Relaxed structures: P63/mmc ZrNi3(10-11) on Fm-3m Al(111)

3 cells of ZrNi3(10-11) on 14 of Al(111), with [01-1-1] along [11-2]; the film is strained by +1.0% and −3.2% in the plane and +1.2% along its normal. The learned potential PET-MAD placed the film on the substrate, for up to three pairs of terminations. DFT then relaxed up to 6 Å on each side of the interface, with the rest of the substrate held and the rest of the film rigid, and the same atoms of each slab alone.

The interface (84 Al, 72 Ni and 24 Zr atoms), relaxed in r2SCAN+rVV10:
180
Lattice="-8.4381 -4.8717 0 2.8127 -9.7434 0 0 0 38.4" pbc="T T F"
Al -5.627 -11.376 6.877
Al -2.814 -11.376 6.877
Al -7.034 -8.941 6.877
Al -4.221 -8.941 6.877
Al -1.408 -8.941 6.877
Al 1.405 -8.941 6.877
Al -5.627 -6.505 6.877
Al -2.814 -6.505 6.877
Al -0.002 -6.505 6.877
Al -7.033 -4.069 6.877
Al -4.221 -4.069 6.877
Al -1.408 -4.069 6.877
Al -2.814 -1.633 6.877
Al -0.002 -1.633 6.877
Al -5.624 -12.995 9.195
Al -4.217 -10.559 9.195
Al -1.405 -10.559 9.195
Al -5.624 -8.124 9.195
Al -2.811 -8.124 9.195
Al 0.002 -8.124 9.195
Al -7.03 -5.688 9.195
Al -4.217 -5.688 9.195
Al -1.405 -5.688 9.195
Al 1.408 -5.688 9.195
Al -5.624 -3.252 9.195
Al -2.811 -3.252 9.195
Al 0.002 -3.252 9.195
Al -1.405 -0.816 9.195
Al -4.219 -12.179 11.492
Al -5.625 -9.743 11.492
Al -2.813 -9.743 11.492
Al 0 -9.743 11.492
Al -7.032 -7.308 11.492
Al -4.219 -7.308 11.492
Al -1.406 -7.308 11.492
Al 1.406 -7.308 11.492
Al -5.625 -4.872 11.492
Al -2.813 -4.872 11.492
Al 0 -4.872 11.492
Al -4.219 -2.436 11.492
Al -1.406 -2.436 11.492
Al 0 0 11.492
Al -5.625 -11.367 13.788
Al -2.813 -11.367 13.788
Al -7.032 -8.931 13.788
Al -4.219 -8.931 13.788
Al -1.406 -8.931 13.788
Al 1.406 -8.931 13.788
Al -5.625 -6.496 13.788
Al -2.813 -6.496 13.788
Al 0 -6.496 13.788
Al -7.032 -4.06 13.788
Al -4.219 -4.06 13.788
Al -1.406 -4.06 13.788
Al -2.813 -1.624 13.788
Al 0 -1.624 13.788
Al -2.905 -8.153 15.938
Al -5.637 -12.936 16.049
Al -4.291 -10.48 15.955
Al -1.324 -5.537 16.023
Al -1.47 -10.606 16.114
Al -7.087 -5.745 16.149
Al -5.511 -3.477 16.061
Al -0.015 -8.137 16.186
Al 1.394 -5.655 16.153
Al -2.789 -3.234 16.196
Al 1.347 -10.543 16.286
Al -5.725 -8.114 16.346
Al -4.099 -5.792 16.643
Al -0.138 -2.929 17.347
Al -3.799 -11.97 17.966
Al -1.768 -7.234 18.034
Al -5.633 -14.205 18.331
Al -4.025 -9.151 18.404
Al -2.121 -4.489 18.453
Al -1.391 -10.202 18.723
Al 0.464 -5.466 18.676
Al -5.976 -5.359 18.672
Al -4.379 -3.186 18.798
Al 0.485 -8.22 18.889
Al -6.464 -8.021 18.978
Al -1.746 -1.556 19.335
Al -3.726 -6.478 19.499
Al -5.647 -11.391 19.556
Ni -0.386 -3.534 19.819
Ni -4.104 -13.287 19.983
Ni -3.294 -10.861 20.044
Ni -2.325 -8.431 20.032
Ni -7.883 -6.04 20.009
Ni -1.391 -6.034 20.103
Ni -0.989 -11.71 20.701
Ni -6.742 -9.553 20.725
Ni -0.155 -9.512 20.725
Ni -4.788 -4.587 20.706
Ni 0.82 -6.879 20.78
Ni -5.672 -6.792 20.78
Zr 2.253 -8.978 21.555
Zr -4.367 -8.948 21.614
Zr -2.432 -4.071 21.58
Ni -1.549 -1.631 21.744
Ni -3.436 -6.491 21.834
Ni -5.327 -11.38 21.854
Ni -2.023 -10.016 22.161
Zr -7.657 -7.574 22.241
Ni -6.681 -5.119 22.177
Ni -0.146 -5.145 22.194
Zr -2.947 -12.433 22.277
Zr -1.097 -7.598 22.312
Ni 0.288 -9.66 23.218
Ni -6.304 -9.64 23.246
Ni -4.405 -4.763 23.235
Ni -3.407 -2.183 23.233
Ni -5.308 -7.052 23.268
Ni 1.258 -7.072 23.27
Ni -4.955 -12.918 23.82
Ni -4.062 -10.599 23.819
Ni -3.09 -8.04 23.833
Ni -2.185 -5.726 23.817
Ni -1.202 -3.164 23.808
Ni -0.308 -0.86 23.79
Zr -1.702 -10.117 24.831
Zr -6.398 -5.238 24.837
Zr 0.165 -5.238 24.843
Ni -2.723 -12.515 24.918
Ni -7.414 -7.642 24.906
Ni -0.85 -7.646 24.932
Ni -5.895 -11.18 25.301
Ni -4.022 -6.302 25.304
Ni -2.138 -1.436 25.292
Zr -5.034 -8.709 25.372
Zr 1.529 -8.709 25.372
Zr -3.159 -3.838 25.372
Ni -4.561 -13.07 26.397
Ni -3.673 -10.8 26.381
Ni -2.686 -8.199 26.397
Ni -1.798 -5.928 26.381
Ni -0.811 -3.327 26.397
Ni 0.078 -1.056 26.381
Ni -1.444 -11.775 26.975
Ni -7.008 -9.164 26.99
Ni -0.445 -9.164 26.99
Ni -6.132 -6.903 26.975
Ni 0.431 -6.903 26.975
Ni -5.133 -4.292 26.99
Zr -5.646 -11.263 27.971
Zr -3.771 -6.391 27.971
Zr -1.896 -1.519 27.971
Ni -4.79 -8.791 28.053
Ni 1.773 -8.791 28.053
Ni -2.915 -3.919 28.053
Ni -3.275 -12.319 28.502
Zr -2.427 -9.843 28.476
Ni -1.4 -7.447 28.502
Zr -7.115 -4.972 28.476
Zr -0.552 -4.972 28.476
Ni 0.476 -2.576 28.502
Ni -1.055 -11.929 29.533
Ni -6.63 -9.353 29.545
Ni -0.067 -9.353 29.545
Ni -5.743 -7.057 29.533
Ni 0.82 -7.057 29.533
Ni -4.755 -4.481 29.545
Ni -5.328 -12.866 30.123
Ni -3.453 -7.995 30.123
Ni -1.578 -3.123 30.123
Ni -4.388 -10.386 30.153
Ni -2.513 -5.514 30.153
Ni -0.638 -0.643 30.153
Ni -2.171 -9.948 31.004
Ni -6.859 -5.077 31.004
Ni -0.296 -5.077 31.004
Zr -2.993 -12.443 31.17
Zr -1.118 -7.571 31.17
Zr 0.757 -2.7 31.17
Ni -5.3 -8.585 31.442
Ni 1.263 -8.585 31.442
Ni -3.425 -3.713 31.442
Zr -6.448 -10.944 31.596
Zr 0.115 -10.944 31.596
Zr -4.573 -6.073 31.596

The strained slab of P63/mmc ZrNi3(10-11) alone (72 Ni and 24 Zr atoms), relaxed in r2SCAN+rVV10:
96
Lattice="-8.4381 -4.8717 0 2.8127 -9.7434 0 0 0 25.6" pbc="T T F"
Ni -4.136 -13.26 7.116
Ni -3.236 -10.841 7.137
Ni -2.26 -8.387 7.116
Ni -7.924 -5.969 7.137
Ni -1.361 -5.969 7.137
Ni -0.385 -3.515 7.116
Ni -0.996 -11.726 7.647
Ni -6.694 -9.488 7.628
Ni -0.13 -9.487 7.628
Ni -5.684 -6.855 7.647
Ni 0.879 -6.855 7.647
Ni -4.819 -4.616 7.628
Ni -5.318 -11.35 8.541
Zr -4.317 -8.936 8.531
Zr 2.246 -8.936 8.532
Ni -3.443 -6.478 8.541
Zr -2.442 -4.064 8.532
Ni -1.568 -1.607 8.542
Zr -2.942 -12.422 9.146
Ni -1.993 -9.99 9.058
Zr -7.63 -7.55 9.146
Zr -1.067 -7.55 9.146
Ni -6.681 -5.118 9.058
Ni -0.118 -5.118 9.058
Ni -6.29 -9.646 10.101
Ni 0.273 -9.646 10.101
Ni -5.279 -7.022 10.125
Ni 1.284 -7.022 10.125
Ni -4.415 -4.774 10.101
Ni -3.403 -2.151 10.125
Ni -4.961 -12.877 10.71
Ni -4.08 -10.587 10.684
Ni -3.086 -8.005 10.71
Ni -2.205 -5.716 10.684
Ni -1.211 -3.134 10.71
Ni -0.33 -0.844 10.684
Zr -1.731 -10.079 11.703
Zr -6.419 -5.208 11.703
Zr 0.144 -5.207 11.703
Ni -2.74 -12.484 11.808
Ni -7.428 -7.612 11.808
Ni -0.865 -7.612 11.808
Ni -5.921 -11.141 12.177
Zr -5.057 -8.676 12.243
Zr 1.506 -8.676 12.243
Ni -4.046 -6.269 12.177
Zr -3.182 -3.804 12.243
Ni -2.171 -1.398 12.177
Ni -4.584 -13.037 13.268
Ni -3.696 -10.766 13.251
Ni -2.709 -8.165 13.268
Ni -1.82 -5.895 13.251
Ni -0.834 -3.293 13.268
Ni 0.055 -1.023 13.251
Ni -1.467 -11.741 13.846
Ni -6.155 -6.869 13.846
Ni 0.408 -6.869 13.846
Ni -7.031 -9.13 13.861
Ni -0.468 -9.13 13.861
Ni -5.156 -4.258 13.861
Zr -5.669 -11.229 14.841
Zr -3.794 -6.357 14.841
Zr -1.918 -1.486 14.841
Ni -4.812 -8.757 14.924
Ni 1.75 -8.757 14.924
Ni -2.937 -3.885 14.924
Zr -2.45 -9.81 15.346
Zr -7.138 -4.938 15.346
Zr -0.575 -4.938 15.346
Ni -3.298 -12.285 15.373
Ni -1.423 -7.414 15.373
Ni 0.453 -2.542 15.373
Ni -1.078 -11.896 16.404
Ni -6.652 -9.32 16.415
Ni -0.09 -9.32 16.415
Ni -5.766 -7.024 16.404
Ni 0.797 -7.024 16.404
Ni -4.777 -4.448 16.415
Ni -5.351 -12.833 16.994
Ni -4.411 -10.353 17.024
Ni -3.476 -7.961 16.994
Ni -2.536 -5.481 17.024
Ni -1.6 -3.089 16.994
Ni -0.661 -0.609 17.024
Ni -2.194 -9.915 17.875
Ni -6.882 -5.043 17.875
Ni -0.319 -5.043 17.875
Zr -3.016 -12.41 18.04
Zr -1.141 -7.538 18.04
Zr 0.734 -2.666 18.04
Ni -5.323 -8.551 18.312
Ni 1.24 -8.551 18.312
Ni -3.448 -3.68 18.312
Zr -6.471 -10.911 18.467
Zr 0.092 -10.911 18.467
Zr -4.596 -6.039 18.467

The interface (84 Al, 72 Ni and 24 Zr atoms), relaxed in r2SCAN+rVV10:
180
Lattice="-8.4381 -4.8717 0 2.8127 -9.7434 0 0 0 38.4" pbc="T T F"
Al -5.627 -11.376 6.741
Al -2.814 -11.376 6.741
Al -7.034 -8.941 6.741
Al -4.221 -8.941 6.741
Al -1.408 -8.941 6.741
Al 1.405 -8.941 6.741
Al -5.627 -6.505 6.741
Al -2.814 -6.505 6.741
Al -0.002 -6.505 6.741
Al -7.033 -4.069 6.741
Al -4.221 -4.069 6.741
Al -1.408 -4.069 6.741
Al -2.814 -1.633 6.741
Al -0.002 -1.633 6.741
Al -5.624 -12.995 9.06
Al -4.217 -10.559 9.06
Al -1.405 -10.559 9.06
Al -5.624 -8.124 9.06
Al -2.811 -8.124 9.06
Al 0.002 -8.124 9.06
Al -7.03 -5.688 9.06
Al -4.217 -5.688 9.06
Al -1.405 -5.688 9.06
Al 1.408 -5.688 9.06
Al -5.624 -3.252 9.06
Al -2.811 -3.252 9.06
Al 0.002 -3.252 9.06
Al -1.405 -0.816 9.06
Al -4.219 -12.179 11.356
Al -5.625 -9.743 11.356
Al -2.813 -9.743 11.356
Al 0 -9.743 11.356
Al -7.032 -7.308 11.356
Al -4.219 -7.308 11.356
Al -1.406 -7.308 11.356
Al 1.406 -7.308 11.356
Al -5.625 -4.872 11.356
Al -2.813 -4.872 11.356
Al 0 -4.872 11.356
Al -4.219 -2.436 11.356
Al -1.406 -2.436 11.356
Al 0 0 11.356
Al -5.625 -11.367 13.653
Al -2.813 -11.367 13.653
Al -7.032 -8.931 13.653
Al -4.219 -8.931 13.653
Al -1.406 -8.931 13.653
Al 1.406 -8.931 13.653
Al -5.625 -6.496 13.653
Al -2.813 -6.496 13.653
Al 0 -6.496 13.653
Al -7.032 -4.06 13.653
Al -4.219 -4.06 13.653
Al -1.406 -4.06 13.653
Al -2.813 -1.624 13.653
Al 0 -1.624 13.653
Al -5.631 -12.934 15.874
Al 1.334 -10.574 15.886
Al -4.223 -5.708 15.893
Al -2.86 -3.23 15.922
Al -4.201 -10.543 15.985
Al -2.832 -8.152 15.983
Al -6.986 -5.732 16.007
Al -1.319 -5.724 16
Al 1.423 -5.661 16.013
Al -5.644 -8.166 16.069
Al -0.027 -8.197 16.081
Al -5.613 -3.312 16.063
Al 0.026 -3.28 16.071
Al -1.464 -10.581 16.216
Al 2.77 -9.717 17.934
Al -2.831 -4.897 18.003
Al -1.457 -2.416 18.123
Al -4.267 -12.152 18.18
Al 1.365 -7.216 18.204
Al -4.413 -7.049 18.205
Al -1.634 -7.52 18.338
Al -5.831 -9.45 18.529
Al -4.214 -2.765 18.52
Al 0.167 -9.582 18.664
Al -7.205 -7.12 18.718
Al -2.471 -10.16 18.924
Al -0.24 -5.04 18.873
Al -5.943 -4.748 18.916
Ni -5.601 -13.291 19.86
Ni -3.743 -8.503 19.927
Ni -2.721 -6.114 19.942
Ni -1.971 -3.742 19.938
Ni -0.791 -1.072 19.903
Ni -4.587 -10.774 19.999
Ni -4.144 -4.137 20.81
Zr -0.415 -11.313 20.948
Zr 1.42 -6.412 20.942
Ni -5.923 -8.956 21.013
Ni 0.74 -8.97 21.018
Zr -5.153 -6.532 20.981
Zr -3.572 -12.714 21.378
Zr -1.659 -7.966 21.384
Ni -7.428 -5.377 21.354
Ni -0.91 -5.43 21.417
Zr 0.112 -3.057 21.412
Ni -2.754 -10.264 21.487
Ni -3.12 -5.828 22.42
Ni -2.278 -3.533 22.436
Ni -5.919 -13.229 22.465
Ni -4.992 -10.68 22.484
Ni -4.071 -8.376 22.494
Ni -1.197 -0.957 22.453
Ni -1.659 -12.271 23.028
Ni -0.64 -9.701 23.028
Ni 0.235 -7.419 23.037
Ni -5.333 -4.801 22.988
Ni 1.2 -4.827 23.034
Ni -6.359 -7.443 23.056
Zr -7.678 -5.328 24.048
Ni -3.875 -12.664 24.088
Zr -3.012 -10.199 24.096
Ni -1.999 -7.795 24.082
Zr -1.151 -5.33 24.066
Ni -0.141 -2.921 24.095
Ni -5.392 -9.14 24.517
Ni 1.191 -9.145 24.504
Ni -3.522 -4.261 24.496
Zr -6.253 -11.609 24.596
Zr -4.377 -6.725 24.58
Zr -2.5 -1.865 24.583
Ni -2.034 -12.115 25.602
Ni -1.048 -9.514 25.586
Ni -6.722 -7.244 25.602
Ni -0.159 -7.244 25.602
Ni -5.735 -4.643 25.586
Ni 0.828 -4.643 25.586
Ni -5.165 -13.414 26.174
Ni -4.278 -11.142 26.191
Ni -3.29 -8.542 26.174
Ni -2.403 -6.271 26.191
Ni -1.415 -3.67 26.174
Ni -0.528 -1.399 26.191
Zr -5.634 -9.052 27.181
Zr 0.929 -9.052 27.181
Zr -3.758 -4.18 27.181
Ni -6.495 -11.522 27.267
Ni -4.62 -6.65 27.267
Ni -2.745 -1.778 27.267
Ni -3.328 -12.866 27.683
Zr -2.309 -10.465 27.693
Ni -1.453 -7.994 27.683
Zr -6.997 -5.593 27.693
Zr -0.434 -5.593 27.693
Ni 0.422 -3.122 27.683
Ni -5.546 -13.254 28.739
Ni -3.671 -8.382 28.739
Ni -1.796 -3.51 28.739
Ni -4.654 -10.956 28.752
Ni -2.779 -6.084 28.752
Ni -0.904 -1.213 28.752
Ni -6.904 -9.927 29.279
Ni -0.341 -9.927 29.279
Ni -5.959 -7.452 29.265
Ni 0.604 -7.452 29.265
Ni -5.028 -5.055 29.279
Ni -4.084 -2.58 29.265
Ni -2.55 -10.385 30.301
Ni -7.238 -5.513 30.301
Ni -0.675 -5.513 30.301
Zr -3.621 -12.759 30.423
Zr -1.746 -7.888 30.423
Zr 0.129 -3.016 30.423
Ni -6.018 -11.694 30.671
Ni -4.143 -6.823 30.671
Ni -2.268 -1.951 30.671
Zr -4.862 -9.347 30.867
Zr 1.701 -9.347 30.867
Zr -2.987 -4.476 30.867
Ni -1.553 -12.16 31.722
Ni -0.661 -9.84 31.723
Ni -6.241 -7.288 31.722
Ni 0.322 -7.288 31.722
Ni -5.348 -4.968 31.723
Ni 1.214 -4.968 31.723

The strained slab of P63/mmc ZrNi3(10-11) alone (72 Ni and 24 Zr atoms), relaxed in r2SCAN+rVV10:
96
Lattice="-8.4381 -4.8717 0 2.8127 -9.7434 0 0 0 25.6" pbc="T T F"
Ni -5.646 -13.409 6.978
Ni -4.645 -10.808 6.978
Ni -3.771 -8.537 6.978
Ni -2.77 -5.937 6.978
Ni -1.896 -3.666 6.978
Ni -0.895 -1.065 6.978
Zr -0.48 -11.309 7.763
Zr -5.168 -6.437 7.763
Zr 1.395 -6.437 7.763
Ni -5.891 -8.965 7.997
Ni 0.672 -8.965 7.997
Ni -4.016 -4.094 7.997
Zr -3.568 -12.771 8.273
Zr -1.693 -7.899 8.274
Zr 0.182 -3.027 8.273
Ni -2.737 -10.286 8.377
Ni -7.425 -5.414 8.377
Ni -0.862 -5.414 8.377
Ni -5.928 -13.219 9.408
Ni -4.985 -10.723 9.393
Ni -4.053 -8.347 9.408
Ni -3.11 -5.851 9.393
Ni -2.177 -3.475 9.408
Ni -1.235 -0.98 9.393
Ni -1.641 -12.274 9.934
Ni -0.662 -9.707 9.923
Ni -6.329 -7.402 9.934
Ni 0.234 -7.402 9.934
Ni -5.35 -4.835 9.923
Ni 1.213 -4.835 9.923
Ni -3.859 -12.674 10.995
Zr -2.997 -10.208 10.986
Ni -1.984 -7.802 10.995
Zr -7.684 -5.337 10.986
Zr -1.122 -5.337 10.986
Ni -0.109 -2.93 10.995
Ni -5.374 -9.144 11.398
Ni 1.189 -9.144 11.398
Ni -3.499 -4.272 11.398
Zr -6.238 -11.611 11.498
Zr -4.363 -6.739 11.498
Zr -2.488 -1.868 11.498
Ni -2.015 -12.126 12.514
Ni -1.029 -9.525 12.497
Ni -6.703 -7.254 12.514
Ni -0.14 -7.254 12.514
Ni -5.716 -4.653 12.497
Ni 0.847 -4.653 12.497
Ni -5.146 -13.424 13.085
Ni -4.259 -11.153 13.102
Ni -3.271 -8.553 13.085
Ni -2.384 -6.281 13.102
Ni -1.396 -3.681 13.085
Ni -0.509 -1.409 13.102
Zr -5.615 -9.063 14.093
Zr 0.948 -9.063 14.093
Zr -3.74 -4.191 14.093
Ni -6.476 -11.532 14.179
Ni -4.601 -6.66 14.179
Ni -2.726 -1.789 14.179
Ni -3.309 -12.876 14.594
Zr -2.29 -10.476 14.605
Ni -1.434 -8.005 14.594
Zr -6.978 -5.604 14.605
Zr -0.415 -5.604 14.605
Ni 0.441 -3.133 14.594
Ni -5.527 -13.264 15.651
Ni -4.636 -10.966 15.664
Ni -3.652 -8.392 15.651
Ni -2.76 -6.095 15.664
Ni -1.777 -3.521 15.651
Ni -0.885 -1.223 15.664
Ni -6.885 -9.937 16.19
Ni -0.322 -9.937 16.19
Ni -5.94 -7.462 16.177
Ni 0.623 -7.462 16.177
Ni -5.01 -5.065 16.19
Ni -4.065 -2.591 16.177
Ni -2.531 -10.396 17.213
Ni -7.219 -5.524 17.213
Ni -0.656 -5.524 17.213
Zr -3.602 -12.77 17.334
Zr -1.727 -7.898 17.334
Zr 0.148 -3.026 17.334
Ni -6 -11.705 17.583
Ni -4.124 -6.833 17.583
Ni -2.249 -1.961 17.583
Zr -4.843 -9.358 17.779
Zr 1.72 -9.358 17.779
Zr -2.968 -4.486 17.779
Ni -1.534 -12.17 18.634
Ni -0.642 -9.85 18.635
Ni -6.222 -7.299 18.634
Ni 0.341 -7.299 18.634
Ni -5.33 -4.979 18.635
Ni 1.233 -4.979 18.635

The interface (84 Al, 72 Ni and 24 Zr atoms), relaxed in r2SCAN+rVV10:
180
Lattice="-8.4381 -4.8717 0 2.8127 -9.7434 0 0 0 38.4" pbc="T T F"
Al -5.627 -11.376 6.735
Al -2.814 -11.376 6.735
Al -7.034 -8.941 6.735
Al -4.221 -8.941 6.735
Al -1.408 -8.941 6.735
Al 1.405 -8.941 6.735
Al -5.627 -6.505 6.735
Al -2.814 -6.505 6.735
Al -0.002 -6.505 6.735
Al -7.033 -4.069 6.735
Al -4.221 -4.069 6.735
Al -1.408 -4.069 6.735
Al -2.814 -1.633 6.735
Al -0.002 -1.633 6.735
Al -5.624 -12.995 9.053
Al -4.217 -10.559 9.053
Al -1.405 -10.559 9.053
Al -5.624 -8.124 9.053
Al -2.811 -8.124 9.053
Al 0.002 -8.124 9.053
Al -7.03 -5.688 9.053
Al -4.217 -5.688 9.053
Al -1.405 -5.688 9.053
Al 1.408 -5.688 9.053
Al -5.624 -3.252 9.053
Al -2.811 -3.252 9.053
Al 0.002 -3.252 9.053
Al -1.405 -0.816 9.053
Al -4.219 -12.179 11.35
Al -5.625 -9.743 11.35
Al -2.813 -9.743 11.35
Al 0 -9.743 11.35
Al -7.032 -7.308 11.35
Al -4.219 -7.308 11.35
Al -1.406 -7.308 11.35
Al 1.406 -7.308 11.35
Al -5.625 -4.872 11.35
Al -2.813 -4.872 11.35
Al 0 -4.872 11.35
Al -4.219 -2.436 11.35
Al -1.406 -2.436 11.35
Al 0 0 11.35
Al -5.625 -11.367 13.646
Al -2.813 -11.367 13.646
Al -7.032 -8.931 13.646
Al -4.219 -8.931 13.646
Al -1.406 -8.931 13.646
Al 1.406 -8.931 13.646
Al -5.625 -6.496 13.646
Al -2.813 -6.496 13.646
Al 0 -6.496 13.646
Al -7.032 -4.06 13.646
Al -4.219 -4.06 13.646
Al -1.406 -4.06 13.646
Al -2.813 -1.624 13.646
Al 0 -1.624 13.646
Al -4.331 -10.637 15.815
Al -1.378 -10.566 15.844
Al -5.671 -13.068 16.026
Al -2.818 -12.988 15.963
Al -2.841 -8.055 15.95
Al -0.035 -8.087 15.951
Al -7.014 -5.697 15.995
Al -4.222 -5.708 16.013
Al -1.42 -5.659 16.032
Al 1.372 -5.705 15.983
Al -2.814 -3.274 15.981
Al 0.024 -3.24 16.022
Al -1.411 -0.842 16.064
Al -5.627 -8.169 16.177
Al -3.036 -9.875 17.803
Al -1.375 -11.998 18.212
Al -0.372 -9.557 18.204
Al -5.475 -4.777 18.246
Al -4.197 -12.445 18.309
Al 1.555 -7.227 18.358
Al -1.183 -7.069 18.366
Al -7.067 -6.873 18.421
Al 0.858 -4.62 18.378
Al -1.494 -2.774 18.353
Al -2.944 -5.077 18.45
Al 2.154 -9.911 18.634
Al -4.142 -7.638 18.683
Al -5.154 -10.235 19.392
Ni 0.164 -10.997 19.996
Ni -4.677 -5.888 20.209
Ni -0.235 -2.071 20.328
Ni -2.346 -6.954 20.376
Zr -2.466 -9.663 20.468
Zr -1.04 -4.676 20.506
Ni -3.873 -11.901 20.604
Ni 1.306 -5.774 20.646
Zr -7.19 -4.732 20.639
Zr 0.326 -8.232 20.81
Zr -6.24 -8.045 20.918
Zr -4.287 -3.263 20.878
Ni 1.71 -10.137 21.828
Ni -5.811 -12.48 21.896
Ni -4.88 -10.114 21.874
Ni -3.946 -7.637 21.932
Ni -2.01 -2.714 21.931
Ni -3.039 -5.271 21.964
Ni -0.812 -6.301 22.439
Ni -1.689 -8.459 22.527
Ni 0.188 -3.677 22.505
Ni -3.538 -13.283 22.628
Ni -2.695 -11.127 22.577
Ni -7.448 -6.359 22.562
Zr -0.34 -10.597 23.411
Zr -5.065 -5.747 23.437
Ni 0.542 -8.169 23.509
Zr 1.538 -5.76 23.456
Ni -4.122 -3.284 23.546
Ni -6.024 -8.169 23.551
Ni -4.58 -11.644 24.025
Ni -2.685 -6.79 23.984
Ni -0.831 -1.943 24.006
Zr -5.546 -14.089 24.058
Zr -3.656 -9.212 24.076
Zr -1.767 -4.369 24.081
Ni -2.284 -11.31 25.031
Ni -1.297 -8.712 25.036
Ni -0.419 -6.454 25.012
Ni -6.992 -6.438 25.033
Ni 0.574 -3.845 25.045
Ni -5.988 -3.842 25.057
Ni -5.653 -9.678 25.641
Ni 0.91 -9.678 25.641
Ni -4.766 -7.407 25.624
Ni 1.797 -7.407 25.624
Ni -3.778 -4.806 25.641
Ni -2.89 -2.535 25.624
Zr -4.291 -11.768 26.649
Zr -2.416 -6.896 26.649
Zr -0.541 -2.025 26.649
Ni -5.298 -14.174 26.716
Ni -3.423 -9.302 26.716
Ni -1.548 -4.43 26.716
Ni -6.601 -7.96 27.077
Ni -0.038 -7.96 27.077
Ni -4.726 -3.088 27.077
Zr -1.059 -10.358 27.179
Zr -5.747 -5.486 27.179
Zr 0.816 -5.486 27.179
Ni -5.265 -9.857 28.199
Ni 1.298 -9.857 28.199
Ni -4.379 -7.568 28.175
Ni 2.184 -7.568 28.175
Ni -3.39 -4.985 28.199
Ni -2.504 -2.696 28.175
Ni -4.061 -13.414 28.755
Ni -3.055 -10.796 28.775
Ni -2.186 -8.542 28.755
Ni -7.743 -5.924 28.775
Ni -1.18 -5.924 28.775
Ni -0.311 -3.671 28.755
Zr -6.398 -8.022 29.735
Zr 0.164 -8.022 29.735
Zr -4.523 -3.151 29.735
Ni -0.804 -10.446 29.827
Ni -5.492 -5.574 29.827
Ni 1.071 -5.574 29.827
Ni -3.997 -9.093 30.327
Ni 2.566 -9.093 30.327
Ni -2.122 -4.222 30.327
Zr -5.005 -11.506 30.372
Zr -3.13 -6.634 30.372
Zr -1.255 -1.762 30.372
Ni -2.63 -10.977 31.279
Ni -1.75 -8.71 31.26
Ni -7.318 -6.106 31.279
Ni -0.755 -6.106 31.279
Ni -6.438 -3.838 31.26
Ni 0.125 -3.838 31.26
Ni -6.063 -9.573 31.734
Ni 0.5 -9.573 31.734
Ni -4.188 -4.702 31.734
Ni -5.191 -7.23 31.759
Ni 1.372 -7.23 31.759
Ni -3.316 -2.358 31.759

The strained slab of P63/mmc ZrNi3(10-11) alone (72 Ni and 24 Zr atoms), relaxed in r2SCAN+rVV10:
96
Lattice="-8.4381 -4.8717 0 2.8127 -9.7434 0 0 0 25.6" pbc="T T F"
Zr -2.94 -9.519 7.113
Zr -7.628 -4.648 7.113
Zr -1.065 -4.648 7.113
Ni -4.033 -11.896 7.239
Ni -2.158 -7.025 7.239
Ni -0.282 -2.153 7.239
Zr -6.382 -8.037 7.566
Zr 0.181 -8.037 7.566
Zr -4.507 -3.165 7.566
Ni -0.63 -10.529 7.732
Ni -5.318 -5.658 7.732
Ni 1.245 -5.658 7.732
Ni -5.895 -12.46 8.59
Ni -4.973 -10.109 8.563
Ni 1.59 -10.109 8.563
Ni -4.02 -7.589 8.591
Ni -3.098 -5.238 8.563
Ni -2.145 -2.717 8.59
Ni -3.633 -13.424 9.185
Ni -2.74 -11.116 9.177
Ni -1.758 -8.553 9.185
Ni -7.428 -6.244 9.177
Ni -0.865 -6.244 9.177
Ni 0.117 -3.681 9.185
Ni -6.097 -8.149 10.211
Ni 0.466 -8.149 10.211
Ni -4.222 -3.277 10.211
Zr -0.385 -10.623 10.255
Zr -5.072 -5.752 10.255
Zr 1.49 -5.752 10.255
Ni -4.577 -11.687 10.661
Ni -2.702 -6.815 10.66
Ni -0.827 -1.943 10.66
Zr -5.6 -14.084 10.752
Zr -3.725 -9.213 10.752
Zr -1.85 -4.341 10.752
Ni -2.363 -11.308 11.735
Ni -7.051 -6.436 11.735
Ni -0.488 -6.436 11.735
Ni -1.364 -8.703 11.751
Ni -6.052 -3.831 11.751
Ni 0.511 -3.831 11.751
Ni -4.81 -7.404 12.334
Ni 1.753 -7.404 12.334
Ni -2.935 -2.533 12.334
Ni -5.697 -9.676 12.351
Ni 0.866 -9.676 12.351
Ni -3.822 -4.804 12.351
Ni -5.343 -14.172 13.425
Zr -4.336 -11.766 13.359
Ni -3.467 -9.3 13.425
Zr -2.461 -6.894 13.359
Ni -1.592 -4.428 13.425
Zr -0.585 -2.022 13.359
Ni -6.646 -7.958 13.787
Ni -0.083 -7.958 13.787
Ni -4.771 -3.086 13.787
Zr -1.103 -10.355 13.889
Zr -5.791 -5.484 13.889
Zr 0.772 -5.484 13.889
Ni -5.31 -9.855 14.909
Ni 1.253 -9.855 14.909
Ni -4.424 -7.566 14.885
Ni 2.139 -7.566 14.885
Ni -3.435 -4.983 14.909
Ni -2.549 -2.694 14.885
Ni -4.106 -13.412 15.465
Ni -3.099 -10.794 15.485
Ni -2.23 -8.54 15.465
Ni -7.787 -5.922 15.485
Ni -1.224 -5.922 15.485
Ni -0.355 -3.669 15.465
Zr -6.443 -8.02 16.445
Zr 0.12 -8.02 16.445
Zr -4.568 -3.149 16.445
Ni -0.849 -10.444 16.536
Ni -5.537 -5.572 16.536
Ni 1.026 -5.572 16.536
Ni -4.041 -9.091 17.037
Ni 2.522 -9.091 17.037
Ni -2.166 -4.22 17.037
Zr -5.05 -11.504 17.082
Zr -3.175 -6.632 17.082
Zr -1.3 -1.76 17.082
Ni -2.675 -10.975 17.988
Ni -1.795 -8.708 17.97
Ni -7.363 -6.103 17.988
Ni -0.8 -6.103 17.988
Ni -6.482 -3.836 17.97
Ni 0.081 -3.836 17.97
Ni -6.107 -9.571 18.444
Ni 0.456 -9.571 18.444
Ni -4.232 -4.7 18.444
Ni -5.236 -7.228 18.468
Ni 1.327 -7.228 18.468
Ni -3.361 -2.356 18.468
